Relaxed structures: Ba5Pt2In

In Ba5Pt2In, one In atom in 4 was replaced by Zn, Ge or Cd. All runs used one cell of 32 atoms, in which the atoms and the lattice relaxed.

Ba5Pt2In (Fmmm), relaxed in PBEsol (our DFT code):
{"group": "Fmmm", "cell": {"a": 11.989, "b": 12.014, "c": 15.733}, "sites": [["Ba", "8e", 0.25, 0.25, 0], ["Ba", "16m", 0, 0.1703, 0.3676], ["Ba", "16n", 0.1706, 0, 0.1318], ["In", "8f", 0.25, 0.25, 0.25], ["Pt", "8g", 0.122, 0, 0.5], ["Pt", "8h", 0, 0.1226, 0]]}

Ba5Pt2In (Fmmm), relaxed in rMS-RPBEl (VASP):
{"group": "Fmmm", "cell": {"a": 12.274, "b": 12.285, "c": 16.278}, "sites": [["Ba", "8e", 0.25, 0.25, 0], ["Ba", "16m", 0, 0.1725, 0.3684], ["Ba", "16n", 0.1727, 0, 0.1311], ["In", "8f", 0.25, 0.25, 0.25], ["Pt", "8g", 0.1159, 0, 0.5], ["Pt", "8h", 0, 0.1162, 0]]}

Ba5Pt2In (Fmmm), relaxed in HSE06 (our DFT code):
{"group": "Fmmm", "cell": {"a": 12.275, "b": 12.292, "c": 16.167}, "sites": [["Ba", "8e", 0.25, 0.25, 0], ["Ba", "16m", 0, 0.1705, 0.3675], ["Ba", "16n", 0.1707, 0, 0.1321], ["In", "8f", 0.25, 0.25, 0.25], ["Pt", "8g", 0.1218, 0, 0.5], ["Pt", "8h", 0, 0.1222, 0]]}

Zn substituting for In in Ba5Pt2In (Fmmm), 1 in 4, relaxed in PBEsol (our DFT code):
{"group": "C222", "cell": {"a": 11.97, "b": 15.746, "c": 11.947}, "sites": [["Ba", "4g", 0, 0.2507, 0], ["Ba", "4h", 0, 0.2429, 0.5], ["Ba", "8l", 0.0783, 0.3819, 0.2525], ["Ba", "8l", 0.0803, 0.1172, 0.2486], ["Ba", "8l", 0.2456, 0.3819, 0.5787], ["Ba", "8l", 0.2497, 0.3817, 0.9208], ["In", "2a", 0, 0, 0], ["In", "2b", 0, 0.5, 0], ["In", "2d", 0, 0, 0.5], ["Pt", "4k", 0.25, 0.25, 0.1288], ["Pt", "4k", 0.25, 0.25, 0.3732], ["Pt", "8l", 0.1273, 0.2498, 0.7485], ["Zn", "2c", 0, 0.5, 0.5]]}

Zn substituting for In in Ba5Pt2In (Fmmm), 1 in 4, relaxed in HSE06 (our DFT code):
{"group": "C222", "cell": {"a": 12.267, "b": 16.206, "c": 12.239}, "sites": [["Ba", "4g", 0, 0.2503, 0], ["Ba", "4h", 0, 0.2428, 0.5], ["Ba", "8l", 0.0784, 0.3811, 0.2515], ["Ba", "8l", 0.0807, 0.117, 0.2489], ["Ba", "8l", 0.2469, 0.3814, 0.5795], ["Ba", "8l", 0.2497, 0.3818, 0.9209], ["In", "2a", 0, 0, 0], ["In", "2b", 0, 0.5, 0], ["In", "2d", 0, 0, 0.5], ["Pt", "4k", 0.25, 0.25, 0.1289], ["Pt", "4k", 0.25, 0.25, 0.3738], ["Pt", "8l", 0.1271, 0.2496, 0.7487], ["Zn", "2c", 0, 0.5, 0.5]]}

Ge substituting for In in Ba5Pt2In (Fmmm), 1 in 4, relaxed in PBEsol (our DFT code):
{"group": "C222", "cell": {"a": 11.944, "b": 15.68, "c": 11.924}, "sites": [["Ba", "4g", 0, 0.2531, 0], ["Ba", "4h", 0, 0.2469, 0.5], ["Ba", "8l", 0.0774, 0.3856, 0.257], ["Ba", "8l", 0.0783, 0.1177, 0.2494], ["Ba", "8l", 0.2433, 0.3846, 0.5769], ["Ba", "8l", 0.2493, 0.1179, 0.9214], ["Ge", "2c", 0, 0.5, 0.5], ["In", "2a", 0, 0, 0], ["In", "2b", 0, 0.5, 0], ["In", "2d", 0, 0, 0.5], ["Pt", "4k", 0.25, 0.25, 0.1301], ["Pt", "4k", 0.25, 0.25, 0.3711], ["Pt", "8l", 0.1288, 0.2512, 0.7493]]}

Cd substituting for In in Ba5Pt2In (Fmmm), 1 in 4, relaxed in PBEsol (our DFT code):
{"group": "C222", "cell": {"a": 12.012, "b": 15.746, "c": 11.983}, "sites": [["Ba", "4g", 0, 0.2501, 0], ["Ba", "4h", 0, 0.2459, 0.5], ["Ba", "8l", 0.0805, 0.3816, 0.2501], ["Ba", "8l", 0.0805, 0.1177, 0.2492], ["Ba", "8l", 0.2489, 0.3812, 0.5807], ["Ba", "8l", 0.2499, 0.3815, 0.9203], ["Cd", "2c", 0, 0.5, 0.5], ["In", "2a", 0, 0, 0], ["In", "2b", 0, 0.5, 0], ["In", "2d", 0, 0, 0.5], ["Pt", "4k", 0.25, 0.25, 0.1277], ["Pt", "4k", 0.25, 0.25, 0.3741], ["Pt", "8l", 0.1262, 0.25, 0.7492]]}

Cd substituting for In in Ba5Pt2In (Fmmm), 1 in 4, relaxed in r2SCAN (our DFT code):
{"group": "C222", "cell": {"a": 12.223, "b": 16.138, "c": 12.195}, "sites": [["Ba", "4g", 0, 0.2506, 0], ["Ba", "4h", 0, 0.2456, 0.5], ["Ba", "8l", 0.0789, 0.1179, 0.249], ["Ba", "8l", 0.0792, 0.3819, 0.2501], ["Ba", "8l", 0.2491, 0.3814, 0.5792], ["Ba", "8l", 0.2499, 0.1184, 0.9216], ["Cd", "2c", 0, 0.5, 0.5], ["In", "2a", 0, 0, 0], ["In", "2b", 0, 0.5, 0], ["In", "2d", 0, 0, 0.5], ["Pt", "4k", 0.25, 0.25, 0.1287], ["Pt", "4k", 0.25, 0.25, 0.3728], ["Pt", "8l", 0.1275, 0.2499, 0.7491]]}

Cd substituting for In in Ba5Pt2In (Fmmm), 1 in 4, relaxed in rMS-RPBEl (VASP):
{"group": "C222", "cell": {"a": 12.293, "b": 16.284, "c": 12.282}, "sites": [["Ba", "4g", 0, 0.2515, 0], ["Ba", "4h", 0, 0.246, 0.5], ["Ba", "8l", 0.0779, 0.1189, 0.2489], ["Ba", "8l", 0.0797, 0.3812, 0.2503], ["Ba", "8l", 0.2493, 0.3804, 0.5795], ["Ba", "8l", 0.2494, 0.119, 0.9223], ["Cd", "2c", 0, 0.5, 0.5], ["In", "2a", 0, 0, 0], ["In", "2b", 0, 0.5, 0], ["In", "2d", 0, 0, 0.5], ["Pt", "4k", 0.25, 0.25, 0.1341], ["Pt", "4k", 0.25, 0.25, 0.3681], ["Pt", "8l", 0.1325, 0.2502, 0.7494]]}

Cd substituting for In in Ba5Pt2In (Fmmm), 1 in 4, relaxed in HSE06 (our DFT code):
{"group": "C222", "cell": {"a": 12.312, "b": 16.153, "c": 12.296}, "sites": [["Ba", "4g", 0, 0.2504, 0], ["Ba", "4h", 0, 0.2461, 0.5], ["Ba", "8l", 0.0808, 0.1181, 0.2493], ["Ba", "8l", 0.0818, 0.3816, 0.2497], ["Ba", "8l", 0.2498, 0.1182, 0.9199], ["Ba", "8l", 0.2498, 0.3812, 0.5821], ["Cd", "2c", 0, 0.5, 0.5], ["In", "2a", 0, 0, 0], ["In", "2b", 0, 0.5, 0], ["In", "2d", 0, 0, 0.5], ["Pt", "4k", 0.25, 0.25, 0.1266], ["Pt", "4k", 0.25, 0.25, 0.3761], ["Pt", "8l", 0.1246, 0.25, 0.7496]]}
